Relaxed structures from a DFT study of CpH adsorbed on Ru(0001)

They can include metastable forms and reference structures, such as a clean host or a free molecule. Learned potentials proposed many of the starting structures, and made any amorphous part.

A slab (C5H6Ru64), relaxed in rev-vdW-DF2 with the first 32 atoms held:
75
Lattice="10.8425 0 0 -5.4212 9.3898 0 0 0 22.5" pbc="T T F"
Ru 0 1.565 6
Ru 2.711 1.565 6
Ru 5.421 1.565 6
Ru 8.132 1.565 6
Ru -1.355 3.912 6
Ru 1.355 3.912 6
Ru 4.066 3.912 6
Ru 6.777 3.912 6
Ru -2.711 6.26 6
Ru 0 6.26 6
Ru 2.711 6.26 6
Ru 5.421 6.26 6
Ru -4.066 8.607 6
Ru -1.355 8.607 6
Ru 1.355 8.607 6
Ru 4.066 8.607 6
Ru 1.355 0.783 8.138
Ru 4.066 0.783 8.138
Ru 6.777 0.783 8.138
Ru 9.487 0.783 8.138
Ru 0 3.13 8.138
Ru 2.711 3.13 8.138
Ru 5.421 3.13 8.138
Ru 8.132 3.13 8.138
Ru -1.355 5.477 8.138
Ru 1.355 5.477 8.138
Ru 4.066 5.477 8.138
Ru 6.777 5.477 8.138
Ru -2.711 7.825 8.138
Ru 0 7.825 8.138
Ru 2.711 7.825 8.138
Ru 5.421 7.825 8.138
Ru -2.7 6.256 10.244
Ru 0 6.258 10.244
Ru 0.01 1.567 10.278
Ru 2.715 1.568 10.272
Ru 5.43 1.566 10.273
Ru 8.137 1.567 10.278
Ru -1.348 3.912 10.28
Ru 1.367 3.911 10.273
Ru 4.073 3.91 10.261
Ru 6.779 3.912 10.272
Ru 2.713 6.265 10.259
Ru 5.432 6.263 10.258
Ru -4.056 8.603 10.267
Ru -1.348 8.593 10.271
Ru 1.359 8.604 10.266
Ru 4.073 8.604 10.276
Ru 1.326 0.795 12.321
Ru 4.069 0.815 12.338
Ru 6.815 0.799 12.321
Ru 9.493 0.786 12.331
Ru 0.008 3.133 12.331
Ru 8.133 3.133 12.331
Ru 2.705 3.159 12.327
Ru 5.432 3.159 12.326
Ru -1.353 5.479 12.321
Ru 1.378 5.473 12.313
Ru 4.067 5.481 12.33
Ru 6.758 5.472 12.316
Ru 2.741 7.818 12.325
Ru 5.398 7.818 12.326
Ru -2.719 7.85 12.448
Ru 0.022 7.853 12.447
H 4.05 0.973 14.279
C -2.07 7.073 14.485
C -0.593 7.09 14.486
C -2.549 8.43 14.543
C -0.146 8.457 14.539
C -1.357 9.335 14.799
H -2.637 6.218 14.856
H -0.007 6.248 14.858
H -3.511 8.669 15.001
H 0.812 8.722 14.989
H 4.063 0.311 15.849

A slab (C5H6Ru64), relaxed in rev-vdW-DF2 with the first 32 atoms held:
75
Lattice="10.8425 0 0 -5.4212 9.3898 0 0 0 22.5" pbc="T T F"
Ru 0 1.565 6
Ru 2.711 1.565 6
Ru 5.421 1.565 6
Ru 8.132 1.565 6
Ru -1.355 3.912 6
Ru 1.355 3.912 6
Ru 4.066 3.912 6
Ru 6.777 3.912 6
Ru -2.711 6.26 6
Ru 0 6.26 6
Ru 2.711 6.26 6
Ru 5.421 6.26 6
Ru -4.066 8.607 6
Ru -1.355 8.607 6
Ru 1.355 8.607 6
Ru 4.066 8.607 6
Ru 1.355 0.783 8.138
Ru 4.066 0.783 8.138
Ru 6.777 0.783 8.138
Ru 9.487 0.783 8.138
Ru 0 3.13 8.138
Ru 2.711 3.13 8.138
Ru 5.421 3.13 8.138
Ru 8.132 3.13 8.138
Ru -1.355 5.477 8.138
Ru 1.355 5.477 8.138
Ru 4.066 5.477 8.138
Ru 6.777 5.477 8.138
Ru -2.711 7.825 8.138
Ru 0 7.825 8.138
Ru 2.711 7.825 8.138
Ru 5.421 7.825 8.138
Ru 0.008 1.557 10.245
Ru -4.064 8.609 10.243
Ru 2.715 1.559 10.28
Ru 5.425 1.556 10.278
Ru 8.14 1.559 10.266
Ru -1.353 3.902 10.258
Ru 1.357 3.91 10.273
Ru 4.067 3.908 10.277
Ru 6.783 3.909 10.276
Ru -2.714 6.256 10.259
Ru 0.006 6.255 10.261
Ru 2.714 6.252 10.273
Ru 5.426 6.26 10.267
Ru -1.348 8.599 10.272
Ru 1.355 8.602 10.272
Ru 4.082 8.608 10.271
Ru 1.356 0.779 12.321
Ru 4.067 0.774 12.331
Ru 6.751 0.802 12.321
Ru -0.004 3.147 12.316
Ru 2.709 3.127 12.331
Ru 5.421 3.124 12.331
Ru 8.126 3.155 12.326
Ru 4.071 5.436 12.321
Ru -1.358 5.474 12.33
Ru 1.335 5.453 12.326
Ru 6.797 5.456 12.326
Ru -2.695 7.807 12.313
Ru -0.028 7.816 12.327
Ru 2.686 7.804 12.338
Ru 9.456 0.778 12.447
Ru 5.41 7.797 12.448
H 2.557 7.697 14.275
C 9.005 0.329 14.538
C 10.411 0.634 14.488
C 4.821 7.658 14.542
C 5.75 8.757 14.484
C 3.437 8.229 14.796
H -0.001 1.564 14.862
H -4.068 8.698 14.855
H 8.292 1.022 14.987
H 5.1 6.708 15
H 3.119 8.042 15.844

A slab (C5H6Ru64), relaxed in rev-vdW-DF2 with the first 32 atoms held:
75
Lattice="10.8425 0 0 -5.4212 9.3898 0 0 0 22.5" pbc="T T F"
Ru 0 1.565 6
Ru 2.711 1.565 6
Ru 5.421 1.565 6
Ru 8.132 1.565 6
Ru -1.355 3.912 6
Ru 1.355 3.912 6
Ru 4.066 3.912 6
Ru 6.777 3.912 6
Ru -2.711 6.26 6
Ru 0 6.26 6
Ru 2.711 6.26 6
Ru 5.421 6.26 6
Ru -4.066 8.607 6
Ru -1.355 8.607 6
Ru 1.355 8.607 6
Ru 4.066 8.607 6
Ru 1.355 0.783 8.138
Ru 4.066 0.783 8.138
Ru 6.777 0.783 8.138
Ru 9.487 0.783 8.138
Ru 0 3.13 8.138
Ru 2.711 3.13 8.138
Ru 5.421 3.13 8.138
Ru 8.132 3.13 8.138
Ru -1.355 5.477 8.138
Ru 1.355 5.477 8.138
Ru 4.066 5.477 8.138
Ru 6.777 5.477 8.138
Ru -2.711 7.825 8.138
Ru 0 7.825 8.138
Ru 2.711 7.825 8.138
Ru 5.421 7.825 8.138
Ru 4.069 8.595 10.249
Ru 0.007 1.553 10.263
Ru 2.718 1.56 10.277
Ru 5.428 1.558 10.252
Ru 8.131 1.561 10.254
Ru -1.354 3.911 10.268
Ru 1.36 3.905 10.285
Ru 4.065 3.909 10.279
Ru 6.773 3.911 10.253
Ru 2.716 6.244 10.277
Ru -2.702 6.252 10.264
Ru 0.006 6.256 10.278
Ru 5.434 6.259 10.276
Ru -4.059 8.607 10.266
Ru -1.347 8.607 10.265
Ru 1.364 8.614 10.274
Ru 1.39 0.768 12.328
Ru 4.059 0.773 12.332
Ru 0.02 3.135 12.339
Ru 2.721 3.122 12.335
Ru 5.39 3.142 12.326
Ru -1.336 5.503 12.326
Ru 1.358 5.479 12.337
Ru 4.081 5.472 12.334
Ru 6.765 5.507 12.326
Ru -2.709 7.824 12.335
Ru -0.004 7.824 12.332
Ru 2.709 7.78 12.318
Ru 5.435 7.815 12.324
Ru 6.812 0.754 12.395
Ru 9.495 0.762 12.356
Ru 8.136 3.167 12.367
C 7.638 0.886 14.447
C 7.18 2.268 14.426
C 9.133 0.925 14.472
H -0.35 2.711 14.53
C 8.31 3.168 14.515
H 6.162 2.562 14.71
C -1.331 2.336 14.93
H 8.165 4.162 14.947
H 7.076 0.116 14.985
H 9.626 0.099 14.997
H -1.197 2.374 16.035

A slab (C5H6Ru64), relaxed in rev-vdW-DF2 with the first 32 atoms held:
75
Lattice="10.8425 0 0 -5.4212 9.3898 0 0 0 22.5" pbc="T T F"
Ru 0 1.565 6
Ru 2.711 1.565 6
Ru 5.421 1.565 6
Ru 8.132 1.565 6
Ru -1.355 3.912 6
Ru 1.355 3.912 6
Ru 4.066 3.912 6
Ru 6.777 3.912 6
Ru -2.711 6.26 6
Ru 0 6.26 6
Ru 2.711 6.26 6
Ru 5.421 6.26 6
Ru -4.066 8.607 6
Ru -1.355 8.607 6
Ru 1.355 8.607 6
Ru 4.066 8.607 6
Ru 1.355 0.783 8.138
Ru 4.066 0.783 8.138
Ru 6.777 0.783 8.138
Ru 9.487 0.783 8.138
Ru 0 3.13 8.138
Ru 2.711 3.13 8.138
Ru 5.421 3.13 8.138
Ru 8.132 3.13 8.138
Ru -1.355 5.477 8.138
Ru 1.355 5.477 8.138
Ru 4.066 5.477 8.138
Ru 6.777 5.477 8.138
Ru -2.711 7.825 8.138
Ru 0 7.825 8.138
Ru 2.711 7.825 8.138
Ru 5.421 7.825 8.138
Ru -1.352 8.595 10.25
Ru 0.006 1.558 10.252
Ru 2.711 1.561 10.254
Ru 5.428 1.553 10.263
Ru 8.139 1.56 10.277
Ru -1.356 3.909 10.278
Ru 1.352 3.912 10.253
Ru 4.068 3.911 10.267
Ru 6.781 3.905 10.285
Ru -2.705 6.244 10.277
Ru 0.012 6.259 10.276
Ru 2.719 6.252 10.264
Ru 5.428 6.256 10.279
Ru -4.057 8.614 10.274
Ru 1.362 8.607 10.265
Ru 4.075 8.607 10.265
Ru 6.811 0.768 12.328
Ru 9.481 0.774 12.332
Ru -0.03 3.143 12.327
Ru 5.442 3.135 12.339
Ru 8.143 3.122 12.335
Ru -1.34 5.472 12.334
Ru 1.344 5.507 12.326
Ru 4.086 5.503 12.326
Ru 6.779 5.479 12.337
Ru -2.711 7.78 12.318
Ru 0.014 7.815 12.325
Ru 2.713 7.824 12.335
Ru 5.418 7.824 12.332
Ru 1.39 0.754 12.393
Ru 4.073 0.761 12.357
Ru 2.716 3.167 12.367
C 2.204 0.897 14.445
C 1.758 2.284 14.422
C 3.699 0.924 14.472
H 5.074 2.697 14.539
C 2.896 3.174 14.515
H 0.742 2.586 14.704
C 4.089 2.332 14.933
H 2.759 4.17 14.945
H 1.635 0.135 14.987
H 4.185 0.093 14.997
H 4.215 2.367 16.039

A slab (C5H6Ru64), relaxed in rev-vdW-DF2 with the first 32 atoms held:
75
Lattice="10.8425 0 0 -5.4212 9.3898 0 0 0 22.5" pbc="T T F"
Ru 0 1.565 6
Ru 2.711 1.565 6
Ru 5.421 1.565 6
Ru 8.132 1.565 6
Ru -1.355 3.912 6
Ru 1.355 3.912 6
Ru 4.066 3.912 6
Ru 6.777 3.912 6
Ru -2.711 6.26 6
Ru 0 6.26 6
Ru 2.711 6.26 6
Ru 5.421 6.26 6
Ru -4.066 8.607 6
Ru -1.355 8.607 6
Ru 1.355 8.607 6
Ru 4.066 8.607 6
Ru 1.355 0.783 8.138
Ru 4.066 0.783 8.138
Ru 6.777 0.783 8.138
Ru 9.487 0.783 8.138
Ru 0 3.13 8.138
Ru 2.711 3.13 8.138
Ru 5.421 3.13 8.138
Ru 8.132 3.13 8.138
Ru -1.355 5.477 8.138
Ru 1.355 5.477 8.138
Ru 4.066 5.477 8.138
Ru 6.777 5.477 8.138
Ru -2.711 7.825 8.138
Ru 0 7.825 8.138
Ru 2.711 7.825 8.138
Ru 5.421 7.825 8.138
Ru 0.006 1.565 10.262
Ru 2.719 1.56 10.265
Ru 5.429 1.557 10.274
Ru 8.136 1.557 10.265
Ru -1.342 3.906 10.274
Ru 1.358 3.908 10.273
Ru 4.069 3.914 10.275
Ru 6.787 3.916 10.275
Ru 5.428 6.247 10.276
Ru -2.705 6.265 10.272
Ru 0.007 6.257 10.264
Ru 2.719 6.263 10.273
Ru -4.055 8.608 10.252
Ru -1.357 8.605 10.264
Ru 1.369 8.606 10.265
Ru 4.068 8.612 10.255
Ru 4.098 0.783 12.325
Ru 6.753 0.783 12.326
Ru 2.743 3.147 12.317
Ru 5.426 3.131 12.331
Ru 8.108 3.144 12.316
Ru 0.005 3.152 12.335
Ru -1.356 5.486 12.329
Ru 1.36 5.486 12.328
Ru 4.06 5.467 12.328
Ru 6.792 5.469 12.329
Ru -2.684 7.81 12.323
Ru 0 7.826 12.328
Ru 2.692 7.809 12.325
Ru 5.423 7.804 12.327
Ru 1.384 0.807 12.443
Ru 9.469 0.806 12.446
H 5.42 7.666 14.278
C 1.211 0.187 14.531
C 9.65 0.199 14.536
C -0.726 1.559 14.468
C 0.759 1.552 14.467
C 5.427 8.693 14.794
H -1.295 2.405 14.857
H 1.337 2.392 14.857
H -3.25 9.318 14.982
H 3.269 9.342 14.992
H 5.427 8.332 15.845
